Relaxed structures from a DFT study of CO adsorbed on Si-terminated MnP-type RhSi(011) (axes b < a < c)

They can include metastable forms and reference structures, such as a clean host or a free molecule. Learned potentials proposed many of the starting structures, and made any amorphous part.

A slab (CORh48Si48), relaxed in rev-vdW-DF2 with the first 48 atoms held:
98
Lattice="13.2151 0 0 -5.5688 11.9845 0 0 0 22.5" pbc="T T F"
Si 12.645 1.027 6
Si 5.431 1.414 6
Si 7.949 4.023 6
Si 0.735 4.41 6
Si 3.253 7.019 6
Si 9.255 7.406 6
Si -1.443 10.016 6
Si 4.559 10.403 6
Rh 10.353 0.718 6.726
Rh 1.421 2.201 6.726
Rh 5.657 3.714 6.726
Rh 9.94 5.197 6.726
Rh 0.961 6.71 6.726
Rh 5.244 8.194 6.726
Rh -3.735 9.707 6.726
Rh 0.548 11.19 6.726
Rh 3.475 0.243 6.992
Rh 7.711 1.756 6.992
Rh -1.221 3.239 6.992
Rh 3.015 4.752 6.992
Rh 7.298 6.235 6.992
Rh -1.681 7.748 6.992
Rh 2.602 9.231 6.992
Rh 6.838 10.744 6.992
Si 3.701 2.543 7.718
Si 9.702 2.93 7.718
Si -0.995 5.539 7.718
Si 5.006 5.926 7.718
Si 7.524 8.535 7.718
Si 0.31 8.922 7.718
Si 2.828 11.531 7.718
Si -4.386 11.918 7.718
Si 0.161 2.173 8.795
Si 6.162 2.559 8.795
Si 8.68 5.169 8.795
Si 1.466 5.556 8.795
Si 3.984 8.165 8.795
Si -3.23 8.552 8.795
Si -0.712 11.161 8.795
Si 5.289 11.548 8.795
Rh 6.848 0.35 9.521
Rh 11.084 1.863 9.521
Rh 2.152 3.346 9.521
Rh 6.388 4.859 9.521
Rh -2.544 6.343 9.521
Rh 1.692 7.856 9.521
Rh 5.975 9.339 9.521
Rh -3.004 10.852 9.521
Rh 4.223 1.398 9.736
Rh 8.442 2.916 9.73
Rh -0.472 4.392 9.734
Rh 3.749 5.917 9.744
Rh 8.039 7.389 9.729
Rh -0.949 8.912 9.729
Rh 3.349 10.383 9.73
Rh 7.57 11.906 9.735
Si 9.127 0.709 10.481
Si 1.93 1.085 10.486
Si 4.429 3.703 10.494
Si 10.447 4.078 10.482
Si -0.267 6.7 10.472
Si 5.726 7.09 10.522
Si 8.254 9.695 10.479
Si 1.059 10.073 10.486
Si 2.335 6.784 11.638
Si 4.752 9.44 11.649
Si 5.625 0.473 11.664
Si 11.716 0.799 11.663
Si 0.936 3.462 11.66
Si 7.014 3.789 11.653
Si 9.428 6.452 11.653
Si -2.373 9.793 11.66
Rh -1.68 7.572 12.248
Rh 3.325 0.177 12.273
Rh 7.721 1.584 12.271
Rh -1.372 3.174 12.265
Rh 3.026 4.581 12.282
Rh 7.113 6.175 12.253
Rh 2.454 9.153 12.274
Rh 6.842 10.563 12.271
Rh 0.725 1.173 12.509
Rh 5.021 2.643 12.519
Rh 9.234 4.167 12.503
Rh 0.333 5.641 12.491
Rh 8.852 8.633 12.498
Rh -0.148 10.161 12.508
Rh 4.153 11.625 12.491
Rh 4.495 7.171 12.804
Si 9.949 1.952 13.039
Si -1.98 5.347 13.034
Si 0.536 7.944 13.017
Si -4.142 10.944 13.038
Si 1.85 11.338 13.044
Si 2.718 2.351 13.07
Si 5.273 4.924 13.079
Si 6.577 8.343 13.053
C 3.773 7.354 14.565
O 3.373 7.489 15.637

A slab (CORh48Si48), relaxed in rev-vdW-DF2 with the first 48 atoms held:
98
Lattice="13.2151 0 0 -5.5688 11.9845 0 0 0 22.5" pbc="T T F"
Si 12.645 1.027 6
Si 5.431 1.414 6
Si 7.949 4.023 6
Si 0.735 4.41 6
Si 3.253 7.019 6
Si 9.255 7.406 6
Si -1.443 10.016 6
Si 4.559 10.403 6
Rh 10.353 0.718 6.726
Rh 1.421 2.201 6.726
Rh 5.657 3.714 6.726
Rh 9.94 5.197 6.726
Rh 0.961 6.71 6.726
Rh 5.244 8.194 6.726
Rh -3.735 9.707 6.726
Rh 0.548 11.19 6.726
Rh 3.475 0.243 6.992
Rh 7.711 1.756 6.992
Rh -1.221 3.239 6.992
Rh 3.015 4.752 6.992
Rh 7.298 6.235 6.992
Rh -1.681 7.748 6.992
Rh 2.602 9.231 6.992
Rh 6.838 10.744 6.992
Si 3.701 2.543 7.718
Si 9.702 2.93 7.718
Si -0.995 5.539 7.718
Si 5.006 5.926 7.718
Si 7.524 8.535 7.718
Si 0.31 8.922 7.718
Si 2.828 11.531 7.718
Si -4.386 11.918 7.718
Si 0.161 2.173 8.795
Si 6.162 2.559 8.795
Si 8.68 5.169 8.795
Si 1.466 5.556 8.795
Si 3.984 8.165 8.795
Si -3.23 8.552 8.795
Si -0.712 11.161 8.795
Si 5.289 11.548 8.795
Rh 6.848 0.35 9.521
Rh 11.084 1.863 9.521
Rh 2.152 3.346 9.521
Rh 6.388 4.859 9.521
Rh -2.544 6.343 9.521
Rh 1.692 7.856 9.521
Rh 5.975 9.339 9.521
Rh -3.004 10.852 9.521
Rh 4.219 1.396 9.728
Rh 8.444 2.923 9.738
Rh 8.048 7.385 9.734
Rh -0.945 8.915 9.738
Rh 3.35 10.386 9.741
Rh 7.572 11.912 9.741
Rh -0.468 4.411 9.761
Rh 3.742 5.894 9.782
Si 9.121 0.715 10.488
Si 1.936 1.076 10.47
Si 4.444 3.689 10.48
Si 10.452 4.075 10.497
Si -0.254 6.711 10.467
Si 5.765 7.078 10.484
Si 8.254 9.695 10.483
Si 1.062 10.081 10.492
Si 0.906 3.442 11.609
Si 2.34 6.847 11.623
Si 5.623 0.499 11.663
Si 11.701 0.807 11.665
Si 7.01 3.813 11.666
Si 9.458 6.451 11.664
Si 4.755 9.472 11.668
Si -2.365 9.764 11.66
Rh 3.329 0.157 12.25
Rh 7.704 1.61 12.281
Rh -1.37 3.172 12.298
Rh 7.156 6.174 12.285
Rh -1.63 7.54 12.253
Rh 2.456 9.18 12.298
Rh 6.854 10.578 12.274
Rh 0.723 1.163 12.49
Rh 4.979 2.687 12.529
Rh 9.242 4.171 12.516
Rh 2.905 4.626 12.492
Rh 4.553 7.169 12.498
Rh 8.861 8.626 12.499
Rh -0.147 10.173 12.508
Rh 4.14 11.644 12.508
Rh 0.365 5.625 12.673
Si 2.714 2.285 13.044
Si 6.55 8.352 13.04
Si -4.131 10.929 13.04
Si 9.941 1.956 13.061
Si 5.267 4.971 13.065
Si -1.98 5.333 13.086
Si 0.562 7.985 13.056
Si 1.839 11.362 13.052
C 1.799 5.098 14.1
O 1.794 5.135 15.27

A slab (CORh48Si48), relaxed in rev-vdW-DF2 with the first 48 atoms held:
98
Lattice="13.2151 0 0 -5.5688 11.9845 0 0 0 22.5" pbc="T T F"
Si 12.645 1.027 6
Si 5.431 1.414 6
Si 7.949 4.023 6
Si 0.735 4.41 6
Si 3.253 7.019 6
Si 9.255 7.406 6
Si -1.443 10.016 6
Si 4.559 10.403 6
Rh 10.353 0.718 6.726
Rh 1.421 2.201 6.726
Rh 5.657 3.714 6.726
Rh 9.94 5.197 6.726
Rh 0.961 6.71 6.726
Rh 5.244 8.194 6.726
Rh -3.735 9.707 6.726
Rh 0.548 11.19 6.726
Rh 3.475 0.243 6.992
Rh 7.711 1.756 6.992
Rh -1.221 3.239 6.992
Rh 3.015 4.752 6.992
Rh 7.298 6.235 6.992
Rh -1.681 7.748 6.992
Rh 2.602 9.231 6.992
Rh 6.838 10.744 6.992
Si 3.701 2.543 7.718
Si 9.702 2.93 7.718
Si -0.995 5.539 7.718
Si 5.006 5.926 7.718
Si 7.524 8.535 7.718
Si 0.31 8.922 7.718
Si 2.828 11.531 7.718
Si -4.386 11.918 7.718
Si 0.161 2.173 8.795
Si 6.162 2.559 8.795
Si 8.68 5.169 8.795
Si 1.466 5.556 8.795
Si 3.984 8.165 8.795
Si -3.23 8.552 8.795
Si -0.712 11.161 8.795
Si 5.289 11.548 8.795
Rh 6.848 0.35 9.521
Rh 11.084 1.863 9.521
Rh 2.152 3.346 9.521
Rh 6.388 4.859 9.521
Rh -2.544 6.343 9.521
Rh 1.692 7.856 9.521
Rh 5.975 9.339 9.521
Rh -3.004 10.852 9.521
Rh -0.471 4.388 9.734
Rh 3.751 5.918 9.738
Rh 8.046 7.39 9.741
Rh -0.948 8.916 9.74
Rh 3.346 10.385 9.728
Rh 7.571 11.911 9.738
Rh 4.228 1.416 9.762
Rh 8.438 2.898 9.782
Si 9.14 0.693 10.48
Si 1.932 1.079 10.496
Si 4.441 3.715 10.466
Si 10.461 4.081 10.484
Si -0.265 6.699 10.483
Si 5.758 7.084 10.493
Si 8.248 9.704 10.488
Si 1.064 10.064 10.469
Si 5.602 0.445 11.609
Si 7.036 3.851 11.623
Si 11.705 0.816 11.666
Si 0.938 3.454 11.664
Si 9.45 6.476 11.667
Si 2.33 6.768 11.66
Si 4.75 9.486 11.662
Si -2.388 9.795 11.665
Rh 2.456 9.145 12.249
Rh 3.325 0.175 12.297
Rh -1.364 3.176 12.284
Rh 3.065 4.544 12.252
Rh 7.152 6.183 12.299
Rh -1.666 7.581 12.273
Rh 6.831 10.597 12.28
Rh 0.723 1.174 12.515
Rh 7.601 1.629 12.49
Rh 9.249 4.171 12.497
Rh 0.341 5.629 12.499
Rh 4.548 7.176 12.507
Rh 8.836 8.648 12.508
Rh -0.15 10.15 12.49
Rh 4.106 11.674 12.529
Rh 5.06 2.628 12.67
Si -1.969 5.355 13.039
Si 0.564 7.932 13.039
Si 1.841 11.273 13.044
Si 9.963 1.974 13.066
Si 2.714 2.337 13.085
Si 5.257 4.988 13.055
Si 6.534 8.365 13.051
Si -4.148 10.944 13.06
C 6.488 2.1 14.097
O 6.486 2.133 15.267

A slab (CORh48Si48), relaxed in rev-vdW-DF2 with the first 48 atoms held:
98
Lattice="13.2151 0 0 -5.5688 11.9845 0 0 0 22.5" pbc="T T F"
Si 12.645 1.027 6
Si 5.431 1.414 6
Si 7.949 4.023 6
Si 0.735 4.41 6
Si 3.253 7.019 6
Si 9.255 7.406 6
Si -1.443 10.016 6
Si 4.559 10.403 6
Rh 10.353 0.718 6.726
Rh 1.421 2.201 6.726
Rh 5.657 3.714 6.726
Rh 9.94 5.197 6.726
Rh 0.961 6.71 6.726
Rh 5.244 8.194 6.726
Rh -3.735 9.707 6.726
Rh 0.548 11.19 6.726
Rh 3.475 0.243 6.992
Rh 7.711 1.756 6.992
Rh -1.221 3.239 6.992
Rh 3.015 4.752 6.992
Rh 7.298 6.235 6.992
Rh -1.681 7.748 6.992
Rh 2.602 9.231 6.992
Rh 6.838 10.744 6.992
Si 3.701 2.543 7.718
Si 9.702 2.93 7.718
Si -0.995 5.539 7.718
Si 5.006 5.926 7.718
Si 7.524 8.535 7.718
Si 0.31 8.922 7.718
Si 2.828 11.531 7.718
Si -4.386 11.918 7.718
Si 0.161 2.173 8.795
Si 6.162 2.559 8.795
Si 8.68 5.169 8.795
Si 1.466 5.556 8.795
Si 3.984 8.165 8.795
Si -3.23 8.552 8.795
Si -0.712 11.161 8.795
Si 5.289 11.548 8.795
Rh 6.848 0.35 9.521
Rh 11.084 1.863 9.521
Rh 2.152 3.346 9.521
Rh 6.388 4.859 9.521
Rh -2.544 6.343 9.521
Rh 1.692 7.856 9.521
Rh 5.975 9.339 9.521
Rh -3.004 10.852 9.521
Rh 4.222 1.396 9.732
Rh 8.443 2.926 9.72
Rh -0.476 4.39 9.736
Rh 3.745 5.916 9.732
Rh 8.047 7.387 9.732
Rh -0.949 8.913 9.733
Rh 7.566 11.91 9.724
Rh 3.358 10.399 9.752
Si 9.134 0.727 10.495
Si 1.923 1.084 10.481
Si 4.427 3.704 10.48
Si 10.449 4.074 10.495
Si -0.271 6.7 10.482
Si 5.754 7.069 10.479
Si 8.252 9.698 10.476
Si 1.058 10.076 10.486
Si 5.615 0.458 11.663
Si 11.67 0.822 11.66
Si 0.914 3.464 11.664
Si 7.013 3.777 11.658
Si 9.443 6.447 11.668
Si 2.313 6.784 11.666
Si 4.737 9.415 11.651
Si -2.385 9.782 11.665
Rh 7.721 1.558 12.229
Rh 6.83 10.566 12.24
Rh 3.307 0.17 12.258
Rh -1.38 3.167 12.278
Rh 3.015 4.572 12.263
Rh 7.138 6.154 12.256
Rh -1.686 7.569 12.265
Rh 2.431 9.153 12.265
Rh 0.703 1.171 12.498
Rh 5.015 2.632 12.493
Rh 9.227 4.162 12.502
Rh 0.316 5.638 12.499
Rh 4.541 7.148 12.503
Rh 8.837 8.631 12.495
Rh -0.164 10.159 12.501
Rh 4.15 11.554 12.528
Si 2.706 2.342 13.043
Si 5.247 4.935 13.043
Si 0.54 7.941 13.041
Si 6.541 8.329 13.037
Si -4.164 10.942 13.03
Si -1.988 5.334 13.068
Si 1.822 11.34 13.084
Si 9.926 1.982 13.196
C 10.188 0.543 14.393
O 4.798 11.967 15.411
